Relaxed surfaces of Cu11S15GeZn3 (Cm)

Miller indices refer to the conventional cell with roughly a = 6.4 Å, b = 11.1 Å, c = 15.2 Å, beta = 98.0°. A slab's termination, or an adsorbate's site, needn't be the most stable one. Unless it was free, the lattice is the bulk crystal's, which may come from another functional.

A (001) slab (11 Cu, 1 Ge, 15 S and 3 Zn atoms), relaxed in r2SCAN with the first 6 atoms held:
30
Lattice="6.3937 0 0 3.1969 5.5399 0 0 0 26.9624" pbc="T T F"
S 4.261 0 13.033
S 7.456 1.846 13.034
S 4.259 3.694 13.034
Cu 6.389 0 13.77
Cu 3.194 1.846 13.764
Cu 6.391 3.694 13.764
S 0.028 0 7.109
S 3.178 1.819 7.109
S 6.375 3.721 7.109
Cu 5.325 1.847 7.829
Cu 8.522 3.693 7.829
Ge 2.128 0 7.852
S 2.128 0 10.134
S 5.325 1.847 10.077
S 8.522 3.693 10.077
Cu 4.318 0 10.802
Cu 7.428 1.897 10.804
Cu 4.231 3.643 10.804
S 6.389 0 16.049
S 3.195 1.848 16.046
S 6.392 3.692 16.046
Zn 2.13 0 16.891
Zn 5.326 1.848 16.899
Zn 8.523 3.692 16.899
S 2.13 0 19.257
S 5.326 1.847 19.266
S 8.523 3.693 19.266
Cu 4.261 0 19.467
Cu 7.458 1.846 19.467
Cu 4.261 3.694 19.467
